Relaxed structures from a DFT study of interstitial F at the threading screw (c-type) dislocation in GaN (P63mc)

They can include metastable forms and reference structures, such as a clean host or a free molecule. Learned potentials proposed many of the starting structures, and made any amorphous part.

The defect in the dipole's cell (FGa336N336, charge -1), relaxed in r2SCAN:
673
Lattice="17.5781 -19.2567 2.5678 20.6375 19.2567 -2.5087 0 0 10.3674" pbc="T T T"
N 16.964 10.535 -1.321
N 23.31 10.573 -1.312
N 15.378 13.299 -1.349
N 24.898 13.332 -1.296
N 20.138 10.554 -1.239
N 18.549 13.31 -1.169
N 21.724 13.327 -1.156
N 23.298 16.093 -0.987
Ga 13.747 8.694 -0.9
Ga 26.518 8.735 -0.911
N 20.123 16.082 -0.932
Ga 15.345 11.445 -0.771
Ga 15.34 5.947 -0.653
Ga 24.895 6.019 -0.708
Ga 16.938 8.701 -0.673
Ga 23.32 8.739 -0.68
Ga 24.926 11.479 -0.741
Ga 20.131 8.718 -0.599
Ga 18.537 11.456 -0.604
Ga 21.73 11.473 -0.596
Ga 18.535 5.964 -0.512
Ga 21.721 5.983 -0.528
Ga 16.941 14.2 -0.537
Ga 23.325 14.222 -0.508
Ga 23.3 3.25 -0.376
Ga 20.132 14.211 -0.446
Ga 16.947 3.212 -0.33
Ga 20.131 3.226 -0.291
N 4.254 3.243 -0.25
Ga 18.526 16.953 -0.216
Ga 21.711 16.964 -0.216
Ga 12.198 0.461 0.021
Ga 15.381 0.466 -0.011
Ga 18.559 0.47 -0.003
Ga 21.719 0.484 -0.005
N 32.836 3.224 -0.016
N 7.497 3.231 0.059
N 9.266 0.386 0.234
Ga 2.639 2.289 0.233
Ga 23.371 -2.269 0.377
Ga 5.831 2.287 0.354
Ga 34.478 2.273 0.382
N 31.232 5.966 0.444
Ga 13.825 -2.285 0.477
N 9.052 5.952 0.508
N 28.246 -3.197 0.564
Ga 26.553 -2.262 0.63
Ga 31.291 2.272 0.641
N 29.597 3.204 0.582
N 10.619 8.706 0.711
N 29.655 8.732 0.712
Ga 24.974 -5.021 0.799
N 8.95 -3.146 0.77
N 10.739 3.216 0.808
Ga 32.876 5.023 0.828
N 29.788 -5.961 0.858
N 7.432 -5.923 0.91
Ga 12.244 -5.024 0.9
Ga 10.636 -2.244 0.933
Ga 9.052 2.385 0.871
Ga 7.394 5.032 0.876
N 28.059 5.967 0.887
N 12.22 5.946 0.979
N 26.482 8.735 1.044
Ga 10.651 -7.771 1.127
Ga 26.563 -7.788 1.102
N 13.79 8.698 1.055
Ga 28.137 -5.022 1.239
N 31.356 -3.169 1.249
N 24.892 5.964 1.245
Ga 8.984 7.779 1.16
N 15.385 11.448 1.182
N 24.898 11.499 1.214
N 5.817 -3.163 1.313
N 26.489 3.177 1.271
Ga 29.71 5.027 1.266
N 15.368 5.921 1.303
N 16.959 8.69 1.28
N 23.306 8.727 1.273
N 18.551 11.463 1.349
Ga 9.065 -4.985 1.355
N 13.799 3.137 1.439
Ga 10.581 5.023 1.396
N 18.545 5.935 1.442
N 21.721 5.952 1.426
N 20.133 8.709 1.354
N 21.723 11.482 1.357
N 16.977 14.218 1.415
N 23.31 14.253 1.447
Ga 7.479 -7.769 1.484
Ga 29.736 -7.801 1.48
Ga 28.112 7.805 1.515
N 20.139 14.234 1.507
N 34.526 -3.181 1.558
N 29.591 -0.328 1.558
N 28.254 0.327 1.567
N 16.967 3.166 1.627
N 23.321 3.187 1.58
Ga 12.161 7.785 1.55
Ga 31.326 -5.06 1.748
N 7.166 -0.371 1.663
N 20.145 3.181 1.665
Ga 13.754 10.533 1.673
Ga 26.523 10.567 1.7
N 18.553 16.988 1.736
N 21.719 17 1.738
Ga 5.88 -5.03 1.779
Ga 29.682 -2.33 1.766
N 4.17 -0.391 1.807
Ga 28.164 2.332 1.78
Ga 26.522 5.066 1.774
Ga 15.344 7.781 1.85
Ga 24.926 7.818 1.825
Ga 7.401 -2.253 1.886
N 1.032 -0.411 1.86
N 32.887 -0.404 1.888
N 36.077 -0.418 1.936
N 15.411 0.394 1.945
N 24.961 0.409 1.9
Ga 13.748 5.026 1.873
Ga 16.948 10.527 1.909
Ga 23.333 10.563 1.919
Ga 15.365 13.261 1.88
Ga 24.932 13.319 1.932
N 12.251 0.288 1.976
N 18.583 0.417 1.952
N 21.765 0.424 1.952
Ga 18.541 7.791 1.998
Ga 21.734 7.807 1.99
Ga 20.14 10.546 1.992
Ga 12.228 2.218 2.055
Ga 16.945 5.04 2.097
Ga 23.33 5.062 2.056
Ga 18.547 13.281 2.061
Ga 21.737 13.301 2.074
Ga 4.255 -2.28 2.189
Ga 32.915 -2.31 2.214
Ga 24.933 2.315 2.231
N 2.623 2.351 2.189
Ga 20.139 5.052 2.151
Ga 23.328 16.056 2.24
N 15.413 -16.025 2.301
N 18.619 -16.021 2.251
N 17.014 -2.339 2.272
N 20.204 -2.328 2.254
N 23.406 -2.327 2.336
Ga 8.808 0.344 2.31
Ga 15.378 2.286 2.315
N 34.445 2.335 2.342
N 5.806 2.38 2.303
Ga 20.137 16.038 2.296
N 13.837 -2.363 2.428
Ga 18.558 2.299 2.388
Ga 21.744 2.31 2.374
N 17.006 -13.288 2.497
N 20.215 -13.283 2.51
N 18.612 -5.074 2.481
N 21.811 -5.066 2.535
N 13.795 -13.289 2.637
N 18.61 -10.549 2.603
N 17.011 -7.815 2.624
N 20.213 -7.809 2.617
N 15.418 -5.083 2.577
N 26.636 -2.37 2.603
Ga 2.608 0.462 2.593
Ga 5.722 0.474 2.585
N 31.214 2.375 2.612
N 23.427 -13.287 2.694
N 15.404 -10.554 2.674
N 21.816 -10.546 2.687
Ga 17.002 -0.455 2.694
Ga 26.529 -0.473 2.694
Ga 20.176 -0.447 2.692
Ga 23.357 -0.434 2.711
Ga 34.488 0.439 2.703
Ga 31.321 0.476 2.687
Ga 37.665 0.452 2.675
Ga 17.027 -16.972 2.803
N 13.813 -7.817 2.785
N 23.414 -7.802 2.764
N 25.009 -5.057 2.755
Ga 13.845 -0.462 2.751
N 8.963 2.27 2.826
N 7.422 5.061 2.829
N 32.842 5.063 2.783
N 12.2 -10.538 2.892
N 25.018 -10.547 2.926
N 12.233 -5.092 2.852
N 10.681 -2.422 2.893
Ga 18.612 -3.204 2.972
Ga 21.796 -3.192 3.01
Ga 4.205 3.213 2.977
Ga 15.421 -14.225 3.116
Ga 18.61 -14.22 3.058
Ga 21.796 -14.219 3.148
N 10.61 -7.772 3.085
N 26.607 -7.789 3.059
Ga 15.443 -3.213 3.061
Ga 10.72 -0.536 3.106
N 9.03 7.767 3.118
Ga 17.016 -11.472 3.231
Ga 20.202 -11.466 3.24
Ga 17.026 -5.964 3.198
Ga 20.206 -5.954 3.181
N 28.217 -5.035 3.2
Ga 24.988 -3.176 3.198
Ga 32.86 3.179 3.211
N 29.632 5.042 3.227
Ga 15.429 -8.723 3.333
Ga 18.613 -8.714 3.254
Ga 21.796 -8.708 3.327
Ga 23.388 -5.946 3.32
N 9.011 -4.991 3.315
Ga 7.378 3.179 3.272
Ga 13.827 -11.472 3.373
Ga 23.385 -11.466 3.407
N 7.433 -7.753 3.441
N 29.785 -7.796 3.436
Ga 13.853 -5.977 3.375
Ga 12.303 -3.242 3.359
N 10.625 4.972 3.357
N 12.202 7.752 3.508
N 28.066 7.804 3.471
Ga 12.239 -8.707 3.556
Ga 24.976 -8.708 3.551
Ga 26.561 -5.942 3.637
N 13.789 10.526 3.628
Ga 10.65 -11.468 3.657
Ga 10.656 -5.935 3.717
N 31.403 -5.063 3.698
N 5.846 -4.979 3.737
N 29.92 -2.329 3.673
N 27.924 2.328 3.689
N 26.447 5.069 3.724
Ga 8.978 5.925 3.732
Ga 31.288 5.945 3.671
N 26.488 10.569 3.655
Ga 28.199 -3.215 3.818
N 7.431 -2.171 3.845
Ga 29.645 3.219 3.836
N 13.793 4.985 3.83
N 15.374 7.763 3.805
N 24.889 7.816 3.778
N 15.377 13.299 3.832
Ga 9.064 -8.695 3.884
Ga 28.148 -8.715 3.894
N 21.72 7.799 3.942
Ga 10.57 8.696 3.939
Ga 29.703 8.72 3.939
N 16.964 10.535 3.862
N 20.138 10.553 3.945
N 23.311 10.569 3.872
N 24.898 13.331 3.888
Ga 9.082 -3.166 3.975
N 12.241 2.175 4
Ga 10.566 3.137 4.001
N 23.295 5.044 4.008
N 18.549 7.781 3.951
N 18.548 13.31 4.015
N 21.724 13.326 4.028
Ga 29.744 -5.972 4.088
Ga 7.48 -5.931 4.137
N 4.258 -2.233 4.144
N 16.962 5.011 4.05
N 20.133 5.028 4.104
Ga 28.104 5.978 4.117
N 32.99 -2.284 4.163
N 24.857 2.287 4.181
Ga 12.152 5.929 4.207
N 23.297 16.093 4.197
N 15.38 2.245 4.269
N 18.552 2.264 4.342
N 21.716 2.275 4.326
Ga 13.748 8.694 4.284
Ga 26.52 8.732 4.273
N 20.121 16.082 4.251
Ga 15.345 11.446 4.41
Ga 24.926 11.478 4.442
Ga 31.377 -3.284 4.489
Ga 5.9 -3.176 4.538
N 2.654 0.502 4.545
N 5.854 0.536 4.517
Ga 26.47 3.288 4.509
Ga 15.341 5.947 4.531
Ga 24.907 6.002 4.474
Ga 16.939 8.7 4.51
Ga 23.323 8.734 4.503
N 16.975 -0.493 4.649
N 20.154 -0.484 4.645
N 26.393 -0.469 4.634
N 31.448 0.465 4.626
N 37.69 0.491 4.628
Ga 20.132 8.717 4.585
Ga 18.537 11.456 4.579
Ga 21.731 11.471 4.587
Ga 16.939 14.2 4.645
Ga 29.868 -0.597 4.654
N 13.776 -0.511 4.706
N 23.309 -0.478 4.662
N 34.535 0.483 4.654
Ga 27.972 0.598 4.669
Ga 13.741 3.198 4.662
Ga 18.536 5.963 4.672
Ga 21.725 5.981 4.656
Ga 20.131 14.211 4.738
Ga 23.325 14.222 4.676
N 17.01 -16.919 4.76
Ga 34.537 -3.242 4.785
Ga 23.312 3.247 4.807
N 18.598 -3.229 4.927
Ga 7.51 -0.404 4.901
N 4.253 3.242 4.934
Ga 16.949 3.212 4.854
Ga 20.136 3.225 4.893
N 18.606 -14.175 5.012
N 15.393 -3.235 5.017
N 21.803 -3.224 4.966
Ga 4.265 -0.45 5.041
Ga 18.524 16.953 4.966
Ga 21.711 16.964 4.967
N 15.405 -14.183 5.072
N 21.803 -14.165 5.101
N 20.213 -5.965 5.136
Ga 1.07 -0.463 5.089
Ga 32.966 -0.517 5.12
N 10.466 -0.407 5.087
Ga 24.879 0.521 5.131
N 17.007 -11.444 5.184
N 20.21 -11.438 5.193
N 18.611 -8.705 5.207
N 17.006 -5.97 5.152
N 25.018 -3.217 5.157
Ga 36.114 -0.479 5.164
Ga 12.198 0.461 5.204
Ga 15.383 0.465 5.173
Ga 18.564 0.47 5.18
Ga 21.733 0.484 5.179
N 7.496 3.231 5.243
N 32.831 3.221 5.17
N 13.803 -11.449 5.328
N 15.405 -8.708 5.287
N 21.816 -8.704 5.281
N 13.797 -5.965 5.332
N 23.421 -5.963 5.276
N 12.168 -3.208 5.322
N 23.412 -11.448 5.361
N 9.266 0.386 5.418
Ga 2.638 2.289 5.417
Ga 15.418 -16.061 5.529
Ga 18.605 -16.05 5.479
N 12.2 -8.702 5.513
N 25.017 -8.717 5.508
Ga 17.006 -2.286 5.502
Ga 20.192 -2.28 5.482
Ga 5.83 2.287 5.537
N 10.609 -11.461 5.614
N 26.621 -5.96 5.595
Ga 23.378 -2.262 5.559
Ga 34.471 2.266 5.564
N 31.229 5.963 5.63
Ga 17.011 -13.304 5.726
Ga 20.195 -13.296 5.739
N 10.592 -5.935 5.676
Ga 18.61 -5.037 5.711
Ga 13.825 -2.285 5.661
N 9.051 5.952 5.692
Ga 18.607 -10.546 5.833
N 9.021 -8.697 5.84
Ga 20.204 -7.788 5.847
Ga 15.426 -5.041 5.808
Ga 21.797 -5.029 5.764
N 28.249 -3.19 5.755
Ga 26.561 -2.242 5.813
Ga 31.285 2.251 5.821
N 29.595 3.197 5.773
Ga 13.826 -13.31 5.865
Ga 23.378 -13.301 5.92
Ga 15.421 -10.552 5.904
Ga 21.793 -10.543 5.916
N 28.196 -8.73 5.85
Ga 17.017 -7.794 5.855
N 10.618 8.705 5.895
N 29.655 8.732 5.895
Ga 13.833 -7.793 6.015
Ga 23.389 -7.786 5.993
N 29.787 -5.962 6.042
Ga 24.978 -5.018 5.984
N 8.95 -3.146 5.954
N 10.739 3.215 5.992
Ga 32.873 5.019 6.012
Ga 12.238 -10.547 6.12
N 7.432 -5.924 6.093
Ga 12.244 -5.024 6.084
Ga 10.636 -2.244 6.117
Ga 9.052 2.384 6.054
Ga 7.394 5.032 6.059
N 28.061 5.968 6.071
Ga 24.978 -10.553 6.153
N 12.22 5.945 6.163
N 13.79 8.696 6.239
N 26.482 8.735 6.228
Ga 10.651 -7.771 6.311
Ga 26.565 -7.785 6.286
Ga 8.984 7.779 6.344
Ga 28.142 -5.011 6.426
N 31.351 -3.171 6.44
N 24.892 5.963 6.427
N 15.39 11.437 6.364
N 24.899 11.498 6.397
Ga 9.065 -4.985 6.538
N 5.817 -3.164 6.497
N 26.493 3.178 6.459
Ga 29.706 5.015 6.454
N 15.368 5.92 6.487
N 16.961 8.686 6.464
N 20.134 8.708 6.538
N 23.307 8.727 6.456
N 18.553 11.461 6.532
N 21.723 11.482 6.54
N 13.799 3.137 6.623
Ga 10.581 5.023 6.58
N 18.546 5.934 6.626
N 21.722 5.951 6.61
N 16.98 14.215 6.599
N 23.311 14.252 6.63
Ga 7.479 -7.77 6.667
Ga 29.736 -7.8 6.663
N 34.523 -3.18 6.741
N 29.604 -0.32 6.72
N 28.238 0.33 6.722
Ga 12.161 7.784 6.734
Ga 28.113 7.804 6.698
N 20.141 14.234 6.691
N 7.165 -0.371 6.846
N 16.968 3.165 6.81
N 20.146 3.18 6.848
N 23.323 3.186 6.763
Ga 31.324 -5.056 6.921
Ga 29.714 -2.255 6.911
Ga 28.134 2.265 6.928
Ga 26.524 5.06 6.946
Ga 13.755 10.53 6.856
Ga 26.523 10.567 6.884
N 18.561 16.988 6.92
N 21.722 17 6.921
Ga 5.88 -5.031 6.963
N 1.029 -0.411 7.044
N 4.169 -0.391 6.991
Ga 15.344 7.779 7.033
Ga 24.926 7.816 7.007
Ga 7.4 -2.253 7.07
N 32.864 -0.403 7.082
N 36.071 -0.418 7.12
N 15.412 0.393 7.128
N 18.585 0.417 7.136
N 21.77 0.424 7.136
N 24.981 0.409 7.093
Ga 13.748 5.025 7.057
Ga 16.952 10.522 7.093
Ga 23.334 10.562 7.102
Ga 15.377 13.244 7.065
Ga 24.933 13.318 7.115
N 12.251 0.288 7.16
Ga 12.228 2.218 7.238
Ga 23.332 5.062 7.238
Ga 18.542 7.789 7.182
Ga 21.735 7.806 7.173
Ga 20.142 10.544 7.175
Ga 18.551 13.279 7.245
Ga 16.946 5.04 7.28
Ga 20.14 5.051 7.334
Ga 21.739 13.301 7.257
N 18.617 -16.022 7.435
Ga 4.254 -2.28 7.372
N 20.206 -2.329 7.438
Ga 32.91 -2.308 7.395
Ga 24.937 2.314 7.412
N 2.622 2.351 7.373
Ga 23.331 16.056 7.424
N 15.409 -16.028 7.485
N 17.015 -2.339 7.456
N 23.411 -2.328 7.517
Ga 8.808 0.343 7.494
Ga 15.378 2.286 7.499
N 34.44 2.335 7.523
N 5.806 2.38 7.486
Ga 20.142 16.037 7.48
N 13.837 -2.363 7.612
Ga 18.559 2.299 7.572
Ga 21.746 2.309 7.556
N 17.004 -13.289 7.681
N 20.214 -13.284 7.694
N 18.613 -5.074 7.664
N 21.812 -5.065 7.719
N 13.793 -13.291 7.822
N 18.609 -10.55 7.787
N 17.011 -7.815 7.808
N 20.213 -7.808 7.8
N 15.419 -5.083 7.761
N 26.651 -2.346 7.796
Ga 31.239 0.439 7.847
Ga 2.607 0.462 7.776
Ga 5.721 0.474 7.768
N 31.201 2.352 7.803
N 23.427 -13.287 7.878
N 15.404 -10.554 7.858
N 21.816 -10.545 7.87
N 23.415 -7.8 7.948
N 25.014 -5.049 7.94
Ga 13.845 -0.462 7.934
Ga 17.003 -0.455 7.878
Ga 20.179 -0.447 7.874
Ga 23.371 -0.434 7.881
Ga 26.608 -0.433 7.853
Ga 34.474 0.439 7.873
Ga 37.661 0.452 7.857
Ga 17.024 -16.973 7.987
N 13.813 -7.818 7.968
N 12.233 -5.092 8.036
N 8.962 2.269 8.009
N 7.421 5.06 8.013
N 32.837 5.056 7.968
N 12.2 -10.539 8.076
N 25.018 -10.546 8.11
N 10.681 -2.422 8.076
Ga 18.609 -14.221 8.241
N 26.608 -7.787 8.243
Ga 15.443 -3.213 8.245
Ga 18.614 -3.203 8.156
Ga 21.8 -3.19 8.193
Ga 4.204 3.213 8.16
Ga 15.419 -14.227 8.3
Ga 21.795 -14.219 8.332
N 10.61 -7.772 8.268
Ga 10.72 -0.536 8.289
N 9.03 7.767 8.302
Ga 17.016 -11.473 8.414
Ga 20.202 -11.466 8.423
Ga 18.613 -8.714 8.437
Ga 17.027 -5.964 8.382
Ga 20.208 -5.953 8.365
N 28.224 -5.033 8.387
Ga 25.002 -3.162 8.376
Ga 32.847 3.165 8.389
N 29.626 5.041 8.415
Ga 15.429 -8.723 8.517
Ga 21.797 -8.707 8.51
Ga 23.392 -5.941 8.502
N 9.012 -4.992 8.499
Ga 12.303 -3.242 8.542
Ga 7.378 3.179 8.455
N 10.625 4.972 8.541
Ga 13.826 -11.473 8.557
Ga 23.385 -11.466 8.591
N 7.434 -7.753 8.625
N 29.786 -7.8 8.62
Ga 13.853 -5.977 8.559
Ga 12.238 -8.708 8.74
Ga 24.977 -8.706 8.734
N 12.202 7.752 8.692
N 28.066 7.808 8.655
Ga 10.648 -11.471 8.841
Ga 26.564 -5.938 8.818
N 13.789 10.526 8.812
N 26.487 10.572 8.839
Ga 10.656 -5.935 8.9
N 31.416 -5.096 8.873
N 5.847 -4.98 8.921
N 29.968 -2.353 8.878
N 27.878 2.353 8.895
N 26.433 5.101 8.899
Ga 8.978 5.924 8.916
Ga 31.286 5.941 8.853
Ga 28.224 -3.206 8.983
N 7.432 -2.171 9.028
Ga 29.62 3.211 9.001
N 13.793 4.985 9.014
N 15.374 7.763 8.989
N 24.884 7.827 8.96
Ga 9.064 -8.696 9.068
Ga 28.147 -8.716 9.077
F 28.908 -0.008 9.067
N 18.548 7.781 9.135
N 21.719 7.8 9.126
Ga 10.57 8.695 9.122
Ga 29.703 8.721 9.122
Ga 9.083 -3.166 9.159
N 12.241 2.175 9.183
Ga 10.565 3.137 9.185
N 16.961 5.012 9.234
N 23.292 5.048 9.192
Ga 29.746 -5.979 9.27
Ga 7.481 -5.931 9.321
N 33.004 -2.286 9.349
N 4.26 -2.233 9.328
N 20.13 5.029 9.287
Ga 28.102 5.984 9.299
N 24.843 2.29 9.367
Ga 12.151 5.929 9.39
N 15.379 2.245 9.452
N 18.549 2.263 9.525
N 21.709 2.274 9.51
Ga 31.419 -3.343 9.664
Ga 5.901 -3.177 9.722
N 2.657 0.503 9.728
N 5.855 0.536 9.7
Ga 26.429 3.346 9.685
N 16.972 -0.494 9.832
N 20.146 -0.486 9.828
N 23.284 -0.491 9.836
N 26.377 -0.476 9.822
N 31.462 0.472 9.814
N 34.56 0.496 9.828
N 37.698 0.493 9.81
Ga 13.74 3.198 9.846
N 17.007 -16.919 9.944
N 13.775 -0.512 9.89
Ga 34.549 -3.245 9.97
N 18.596 -3.231 10.111
N 21.799 -3.228 10.15
Ga 30.174 -0.835 10.086
Ga 7.511 -0.404 10.085
Ga 27.663 0.837 10.103
N 18.605 -14.175 10.196
N 15.392 -3.236 10.201
Ga 4.267 -0.45 10.225
N 15.403 -14.185 10.255
N 21.802 -14.166 10.285
N 17.005 -5.971 10.336
N 20.211 -5.967 10.319
N 25.012 -3.22 10.338
Ga 1.075 -0.463 10.273
Ga 33.014 -0.502 10.293
Ga 36.127 -0.478 10.346
N 10.466 -0.408 10.27
Ga 24.83 0.506 10.305
N 17.006 -11.445 10.368
N 20.209 -11.439 10.376
N 18.61 -8.706 10.39
N 13.802 -11.452 10.512
N 23.411 -11.448 10.545
N 15.404 -8.71 10.471
N 21.815 -8.705 10.464
N 13.797 -5.965 10.515
N 23.419 -5.965 10.459
N 12.168 -3.208 10.505
Ga 15.413 -16.063 10.711
Ga 18.603 -16.05 10.663
N 12.2 -8.703 10.696
N 25.016 -8.718 10.691
Ga 17.005 -2.286 10.685
Ga 20.189 -2.281 10.665
N 10.608 -11.463 10.798
N 26.617 -5.963 10.777
Ga 17.009 -13.305 10.909
Ga 20.194 -13.296 10.923
N 10.593 -5.935 10.859
Ga 18.609 -5.038 10.894
Ga 21.794 -5.032 10.948
Ga 13.822 -13.315 11.048
Ga 18.606 -10.547 11.017
N 9.021 -8.696 11.024
N 28.196 -8.73 11.034
Ga 17.017 -7.795 11.039
Ga 20.203 -7.79 11.03
Ga 15.426 -5.041 10.992
Ga 23.377 -13.302 11.104
Ga 15.42 -10.553 11.087
Ga 21.792 -10.544 11.099
Ga 13.832 -7.794 11.199
Ga 23.388 -7.787 11.176
Ga 24.977 -10.554 11.337
Ga 12.237 -10.548 11.303
